Relaxed surfaces of RbV3W6N36Si18 (P-6m2)

Miller indices refer to the conventional cell with roughly a = 8.7 Å, c = 12.6 Å. A slab's termination, or an adsorbate's site, needn't be the most stable one. Unless it was free, the lattice is the bulk crystal's, which may come from another functional.

A (0001) slab with O added as an adsorbate (72 N, 1 O, 2 Rb, 36 Si, 6 V and 12 W atoms), relaxed in RPBE with the first 73 atoms held:
129
Lattice="8.7552 0 0 0 15.1644 0 0 0 28.8348" pbc="T T F"
Rb 0 15.143 7.045
N 1.451 0.836 9.65
N 7.304 0.836 9.65
N 1.46 5.895 9.649
N 4.378 5.893 9.647
N 7.295 5.895 9.649
N 4.378 0.838 9.656
N 0 3.357 9.655
N 2.915 3.366 9.651
N 5.84 3.366 9.651
N 0 8.424 9.652
N 2.916 8.428 9.65
N 5.84 8.428 9.65
N 1.46 10.96 9.657
N 4.378 10.957 9.658
N 7.295 10.96 9.657
N 0 13.491 9.653
N 2.912 13.487 9.664
N 5.843 13.487 9.664
Si 0 1.692 10.239
Si 2.926 1.691 10.205
Si 5.829 1.691 10.205
Si 1.458 4.216 10.193
Si 4.378 4.211 10.187
Si 7.297 4.216 10.193
Si 0 6.736 10.183
Si 2.921 6.742 10.179
Si 5.834 6.742 10.179
Si 1.456 9.268 10.188
Si 4.378 9.264 10.185
Si 7.299 9.268 10.188
Si 0 11.784 10.207
Si 2.922 11.794 10.203
Si 5.833 11.794 10.203
Si 1.464 14.319 10.245
Si 4.378 14.32 10.213
Si 7.291 14.319 10.245
N 2.926 1.686 11.944
N 5.829 1.686 11.944
N 1.445 4.214 11.937
N 4.378 4.193 11.933
N 7.31 4.214 11.937
N 0 6.725 11.931
N 2.929 6.746 11.926
N 5.827 6.746 11.926
N 1.445 9.279 11.936
N 4.378 9.258 11.931
N 7.31 9.279 11.936
N 0 11.789 11.948
N 2.929 11.808 11.947
N 5.826 11.808 11.947
N 0 1.662 11.962
N 1.442 14.332 11.967
N 4.378 14.308 11.953
N 7.314 14.332 11.967
V 4.378 7.582 13.143
V 0 0 13.192
W 2.92 0.001 13.183
W 5.835 0.001 13.183
W 1.46 2.529 13.175
V 4.378 2.528 13.167
W 7.295 2.529 13.175
V 0 5.055 13.16
W 2.918 5.053 13.153
W 5.837 5.053 13.153
W 1.458 7.583 13.152
W 7.298 7.583 13.152
V 0 10.11 13.167
W 2.917 10.111 13.16
W 5.838 10.111 13.16
W 1.459 12.636 13.182
V 4.378 12.637 13.175
W 7.296 12.636 13.182
N 7.315 9.278 14.23
N -0.001 1.676 14.399
N 2.932 1.696 14.394
N 5.824 1.695 14.394
N 1.448 4.224 14.381
N 4.377 4.203 14.377
N 7.306 4.227 14.384
N 0.006 6.741 14.386
N 2.933 6.749 14.368
N 5.817 6.752 14.373
N 4.378 9.246 14.371
N 1.45 9.261 14.386
N 2.931 11.793 14.397
N 5.836 11.796 14.403
N 8.747 11.786 14.402
N 1.451 14.328 14.402
N 4.376 14.308 14.398
N 7.304 14.328 14.404
Si 1.453 4.227 16.137
Si 4.377 4.218 16.134
Si 7.297 4.228 16.142
Si 2.917 6.749 16.123
Si 5.844 6.778 16.13
Si 4.406 9.257 16.121
Si 2.921 1.688 16.151
Si 5.834 1.688 16.152
Si 8.754 1.685 16.155
Si 8.739 6.781 16.153
Si 1.419 9.262 16.153
Si 2.921 11.784 16.153
Si 5.861 11.759 16.168
Si 8.731 11.757 16.171
Si 1.453 14.315 16.159
Si 4.381 14.309 16.155
Si 7.298 14.315 16.162
N 1.457 5.91 16.648
N 1.461 0.843 16.673
N 4.377 0.838 16.671
N 7.293 0.844 16.675
N 2.915 3.378 16.66
N 5.837 3.379 16.663
N 8.753 3.377 16.664
N 4.379 5.905 16.652
N 7.289 5.912 16.659
N 0.005 8.425 16.738
N 2.919 8.432 16.651
N 5.811 8.416 16.727
N 1.46 10.946 16.672
N 4.38 10.935 16.675
N 7.297 10.953 16.743
N 0 13.468 16.669
N 2.918 13.472 16.675
N 5.838 13.468 16.669
Si 7.297 9.264 17.422
O 7.189 9.216 18.993
Rb 4.839 8.484 19.801

A (0001) slab with O added as an adsorbate (72 N, 1 O, 2 Rb, 36 Si, 6 V and 12 W atoms), relaxed in RPBE with the first 73 atoms held:
129
Lattice="8.7552 0 0 0 15.1644 0 0 0 28.8348" pbc="T T F"
Rb 0 15.143 7.045
N 1.451 0.836 9.65
N 7.304 0.836 9.65
N 1.46 5.895 9.649
N 4.378 5.893 9.647
N 7.295 5.895 9.649
N 4.378 0.838 9.656
N 0 3.357 9.655
N 2.915 3.366 9.651
N 5.84 3.366 9.651
N 0 8.424 9.652
N 2.916 8.428 9.65
N 5.84 8.428 9.65
N 1.46 10.96 9.657
N 4.378 10.957 9.658
N 7.295 10.96 9.657
N 0 13.491 9.653
N 2.912 13.487 9.664
N 5.843 13.487 9.664
Si 0 1.692 10.239
Si 2.926 1.691 10.205
Si 5.829 1.691 10.205
Si 1.458 4.216 10.193
Si 4.378 4.211 10.187
Si 7.297 4.216 10.193
Si 0 6.736 10.183
Si 2.921 6.742 10.179
Si 5.834 6.742 10.179
Si 1.456 9.268 10.188
Si 4.378 9.264 10.185
Si 7.299 9.268 10.188
Si 0 11.784 10.207
Si 2.922 11.794 10.203
Si 5.833 11.794 10.203
Si 1.464 14.319 10.245
Si 4.378 14.32 10.213
Si 7.291 14.319 10.245
N 2.926 1.686 11.944
N 5.829 1.686 11.944
N 1.445 4.214 11.937
N 4.378 4.193 11.933
N 7.31 4.214 11.937
N 0 6.725 11.931
N 2.929 6.746 11.926
N 5.827 6.746 11.926
N 1.445 9.279 11.936
N 4.378 9.258 11.931
N 7.31 9.279 11.936
N 0 11.789 11.948
N 2.929 11.808 11.947
N 5.826 11.808 11.947
N 0 1.662 11.962
N 1.442 14.332 11.967
N 4.378 14.308 11.953
N 7.314 14.332 11.967
V 4.378 7.582 13.143
V 0 0 13.192
W 2.92 0.001 13.183
W 5.835 0.001 13.183
W 1.46 2.529 13.175
V 4.378 2.528 13.167
W 7.295 2.529 13.175
V 0 5.055 13.16
W 2.918 5.053 13.153
W 5.837 5.053 13.153
W 1.458 7.583 13.152
W 7.298 7.583 13.152
V 0 10.11 13.167
W 2.917 10.111 13.16
W 5.838 10.111 13.16
W 1.459 12.636 13.182
V 4.378 12.637 13.175
W 7.296 12.636 13.182
N 0 6.719 14.224
N 0 1.682 14.402
N 2.932 1.696 14.392
N 5.823 1.696 14.392
N 1.462 4.228 14.39
N 4.378 4.208 14.378
N 7.294 4.228 14.39
N 2.927 6.739 14.372
N 5.829 6.739 14.372
N 4.378 9.245 14.376
N 1.447 9.272 14.391
N 7.309 9.272 14.391
N 0 11.777 14.396
N 2.933 11.798 14.39
N 5.822 11.798 14.39
N 1.448 14.328 14.404
N 4.378 14.309 14.399
N 7.307 14.328 14.404
Si 2.92 1.698 16.15
Si 5.835 1.698 16.15
Si 4.378 4.215 16.132
Si 2.875 6.733 16.121
Si 5.881 6.733 16.121
Si 4.378 9.255 16.123
Si 2.917 11.787 16.146
Si 5.838 11.787 16.146
Si 0 1.697 16.159
Si 1.442 4.261 16.161
Si 7.313 4.261 16.161
Si 1.428 9.234 16.158
Si 7.327 9.234 16.158
Si 0 11.781 16.155
Si 1.456 14.324 16.16
Si 4.378 14.319 16.156
Si 7.299 14.324 16.16
N 1.461 0.849 16.674
N 4.378 0.845 16.669
N 7.294 0.849 16.674
N 0 3.383 16.667
N 2.915 3.383 16.657
N 5.84 3.383 16.657
N 1.474 5.904 16.738
N 4.378 5.912 16.651
N 7.281 5.904 16.738
N 0 8.428 16.73
N 2.921 8.415 16.673
N 5.834 8.415 16.673
N 1.464 10.942 16.661
N 4.378 10.937 16.664
N 7.292 10.942 16.661
N 0 13.473 16.677
N 2.917 13.475 16.673
N 5.838 13.475 16.673
Si 0 6.748 17.468
O 0 6.752 19.033
Rb 4.378 6.985 19.521

A (0001) slab (72 N, 2 Rb, 36 Si, 6 V and 12 W atoms), relaxed in RPBE with the first 73 atoms held:
128
Lattice="8.7552 0 0 0 15.1644 0 0 0 28.8348" pbc="T T F"
Rb 0 15.143 7.045
N 1.451 0.836 9.65
N 7.304 0.836 9.65
N 1.46 5.895 9.649
N 4.378 5.893 9.647
N 7.295 5.895 9.649
N 4.378 0.838 9.656
N 0 3.357 9.655
N 2.915 3.366 9.651
N 5.84 3.366 9.651
N 0 8.424 9.652
N 2.916 8.428 9.65
N 5.84 8.428 9.65
N 1.46 10.96 9.657
N 4.378 10.957 9.658
N 7.295 10.96 9.657
N 0 13.491 9.653
N 2.912 13.487 9.664
N 5.843 13.487 9.664
Si 0 1.692 10.239
Si 2.926 1.691 10.205
Si 5.829 1.691 10.205
Si 1.458 4.216 10.193
Si 4.378 4.211 10.187
Si 7.297 4.216 10.193
Si 0 6.736 10.183
Si 2.921 6.742 10.179
Si 5.834 6.742 10.179
Si 1.456 9.268 10.188
Si 4.378 9.264 10.185
Si 7.299 9.268 10.188
Si 0 11.784 10.207
Si 2.922 11.794 10.203
Si 5.833 11.794 10.203
Si 1.464 14.319 10.245
Si 4.378 14.32 10.213
Si 7.291 14.319 10.245
N 2.926 1.686 11.944
N 5.829 1.686 11.944
N 1.445 4.214 11.937
N 4.378 4.193 11.933
N 7.31 4.214 11.937
N 0 6.725 11.931
N 2.929 6.746 11.926
N 5.827 6.746 11.926
N 1.445 9.279 11.936
N 4.378 9.258 11.931
N 7.31 9.279 11.936
N 0 11.789 11.948
N 2.929 11.808 11.947
N 5.826 11.808 11.947
N 0 1.662 11.962
N 1.442 14.332 11.967
N 4.378 14.308 11.953
N 7.314 14.332 11.967
V 4.378 7.582 13.143
V 0 0 13.192
W 2.92 0.001 13.183
W 5.835 0.001 13.183
W 1.46 2.529 13.175
V 4.378 2.528 13.167
W 7.295 2.529 13.175
V 0 5.055 13.16
W 2.918 5.053 13.153
W 5.837 5.053 13.153
W 1.458 7.583 13.152
W 7.298 7.583 13.152
V 0 10.11 13.167
W 2.917 10.111 13.16
W 5.838 10.111 13.16
W 1.459 12.636 13.182
V 4.378 12.637 13.175
W 7.296 12.636 13.182
N 0 1.676 14.403
N 2.933 1.697 14.398
N 5.823 1.697 14.398
N 1.448 4.225 14.388
N 4.378 4.207 14.386
N 7.307 4.225 14.387
N 0 6.726 14.381
N 2.936 6.75 14.367
N 5.819 6.751 14.368
N 4.379 9.244 14.372
N 1.451 9.269 14.39
N 7.303 9.268 14.391
N 0 11.775 14.402
N 2.933 11.797 14.397
N 5.823 11.796 14.397
N 1.449 14.329 14.408
N 4.377 14.308 14.403
N 7.306 14.329 14.408
Si 0 1.682 16.15
Si 2.922 1.685 16.146
Si 5.834 1.685 16.146
Si 1.456 4.211 16.131
Si 4.378 4.201 16.127
Si 7.3 4.211 16.131
Si 0 6.737 16.122
Si 2.914 6.736 16.089
Si 5.842 6.737 16.091
Si 1.451 9.274 16.129
Si 4.378 9.274 16.095
Si 7.304 9.273 16.131
Si 0 11.794 16.148
Si 2.92 11.8 16.142
Si 5.836 11.8 16.142
Si 1.457 14.325 16.155
Si 4.378 14.32 16.151
Si 7.299 14.325 16.155
N 1.462 0.847 16.684
N 4.378 0.842 16.682
N 7.293 0.847 16.684
N 0 3.374 16.677
N 2.918 3.377 16.678
N 5.838 3.377 16.678
N 1.467 5.904 16.671
N 4.378 5.908 16.681
N 7.29 5.904 16.671
N 0 8.42 16.679
N 2.927 8.418 16.683
N 5.829 8.418 16.686
N 1.463 10.948 16.683
N 4.378 10.939 16.679
N 7.292 10.949 16.684
N 0 13.476 16.688
N 2.918 13.478 16.685
N 5.838 13.478 16.685
Rb 4.355 7.573 19.288
